Relaxed structures: PdNiF6

In PdNiF6, one Ni atom in 4 was replaced by Co, Cu or Pt. All runs used one cell of 32 atoms, in which the atoms and the lattice relaxed.

PdNiF6 (R-3), spin-polarized, relaxed in r2SCAN:
{"group": "R-3", "cell": {"a": 4.887, "c": 13.501}, "sites": [["F", "18f", 0.0032, 0.3524, 0.2497], ["Ni", "3a", 0, 0, 0], ["Pd", "3b", 0, 0, 0.5]]}

Co substituting for Ni in PdNiF6 (R-3), 1 in 4, spin-polarized, relaxed in r2SCAN:
{"group": "R-3", "cell": {"a": 9.808, "c": 13.51}, "sites": [["Co", "3a", 0, 0, 0], ["F", "18f", 0.0015, 0.8243, 0.75], ["F", "18f", 0.0022, 0.325, 0.7496], ["F", "18f", 0.009, 0.8438, 0.4171], ["F", "18f", 0.0091, 0.1656, 0.9158], ["Ni", "9e", 0, 0.5, 0], ["Pd", "3b", 0, 0, 0.5], ["Pd", "9d", 0, 0.5, 0.5]]}

Co substituting for Ni in PdNiF6 (R-3), 1 in 4, spin-polarized, relaxed in PBEsol:
{"group": "R-3", "cell": {"a": 9.869, "c": 13.44}, "sites": [["Co", "3a", 0, 0, 0], ["F", "18f", 0.0001, 0.3212, 0.7485], ["F", "18f", 0.0007, 0.1799, 0.251], ["F", "18f", 0.0106, 0.1623, 0.9164], ["F", "18f", 0.0131, 0.8455, 0.4161], ["Ni", "9e", 0, 0.5, 0], ["Pd", "3b", 0, 0, 0.5], ["Pd", "9d", 0, 0.5, 0.5]]}

Co substituting for Ni in PdNiF6 (R-3), 1 in 4, spin-polarized, relaxed in r2SCAN+rVV10:
{"group": "R-3", "cell": {"a": 9.664, "c": 13.507}, "sites": [["Co", "3a", 0, 0, 0], ["F", "18f", 0.0015, 0.8284, 0.7499], ["F", "18f", 0.0023, 0.3293, 0.7495], ["F", "18f", 0.0046, 0.1653, 0.9156], ["F", "18f", 0.0049, 0.8395, 0.4171], ["Ni", "9e", 0, 0.5, 0], ["Pd", "3b", 0, 0, 0.5], ["Pd", "9d", 0, 0.5, 0.5]]}

Cu substituting for Ni in PdNiF6 (R-3), 1 in 4, spin-polarized, relaxed in r2SCAN:
{"group": "R-3", "cell": {"a": 9.805, "c": 13.516}, "sites": [["Cu", "3a", 0, 0, 0], ["F", "18f", 0.0013, 0.3243, 0.7504], ["F", "18f", 0.0015, 0.8244, 0.7503], ["F", "18f", 0.0086, 0.8438, 0.4169], ["F", "18f", 0.0118, 0.1676, 0.917], ["Ni", "9e", 0, 0.5, 0], ["Pd", "3b", 0, 0, 0.5], ["Pd", "9d", 0, 0.5, 0.5]]}

Cu substituting for Ni in PdNiF6 (R-3), 1 in 4, spin-polarized, relaxed in PBEsol:
{"group": "R-3", "cell": {"a": 9.863, "c": 13.447}, "sites": [["Cu", "3a", 0, 0, 0], ["F", "18f", 0.0002, 0.6793, 0.2509], ["F", "18f", 0.0008, 0.1795, 0.2505], ["F", "18f", 0.0125, 0.1675, 0.9167], ["F", "18f", 0.013, 0.8457, 0.416], ["Ni", "9e", 0, 0.5, 0], ["Pd", "3b", 0, 0, 0.5], ["Pd", "9d", 0, 0.5, 0.5]]}

Cu substituting for Ni in PdNiF6 (R-3), 1 in 4, spin-polarized, relaxed in r2SCAN+rVV10:
{"group": "R-3", "cell": {"a": 9.655, "c": 13.515}, "sites": [["Cu", "3a", 0, 0, 0], ["F", "18f", 0.0012, 0.3285, 0.7503], ["F", "18f", 0.0013, 0.8285, 0.7503], ["F", "18f", 0.0045, 0.8394, 0.4168], ["F", "18f", 0.0071, 0.1675, 0.917], ["Ni", "9e", 0, 0.5, 0], ["Pd", "3b", 0, 0, 0.5], ["Pd", "9d", 0, 0.5, 0.5]]}

Pt substituting for Ni in PdNiF6 (R-3), 1 in 4, spin-polarized, relaxed in r2SCAN:
{"group": "R-3", "cell": {"a": 9.859, "c": 13.666}, "sites": [["F", "18f", 0.0003, 0.1794, 0.2506], ["F", "18f", 0.0032, 0.3231, 0.7471], ["F", "18f", 0.0115, 0.8459, 0.418], ["F", "18f", 0.0149, 0.8478, 0.0819], ["Ni", "9e", 0, 0.5, 0], ["Pd", "3b", 0, 0, 0.5], ["Pd", "9d", 0, 0.5, 0.5], ["Pt", "3a", 0, 0, 0]]}

Pt substituting for Ni in PdNiF6 (R-3), 1 in 4, spin-polarized, relaxed in PBEsol:
{"group": "R-3", "cell": {"a": 9.903, "c": 13.618}, "sites": [["F", "18f", 0.0019, 0.1827, 0.2511], ["F", "18f", 0.0022, 0.3204, 0.7463], ["F", "18f", 0.0108, 0.8455, 0.0827], ["F", "18f", 0.0157, 0.8477, 0.4169], ["Ni", "9e", 0, 0.5, 0], ["Pd", "3b", 0, 0, 0.5], ["Pd", "9d", 0, 0.5, 0.5], ["Pt", "3a", 0, 0, 0]]}

Pt substituting for Ni in PdNiF6 (R-3), 1 in 4, spin-polarized, relaxed in r2SCAN+rVV10:
{"group": "R-3", "cell": {"a": 9.725, "c": 13.644}, "sites": [["F", "18f", 0.0002, 0.175, 0.2507], ["F", "18f", 0.0028, 0.3268, 0.7472], ["F", "18f", 0.0074, 0.8417, 0.418], ["F", "18f", 0.0179, 0.8472, 0.0819], ["Ni", "9e", 0, 0.5, 0], ["Pd", "3b", 0, 0, 0.5], ["Pd", "9d", 0, 0.5, 0.5], ["Pt", "3a", 0, 0, 0]]}
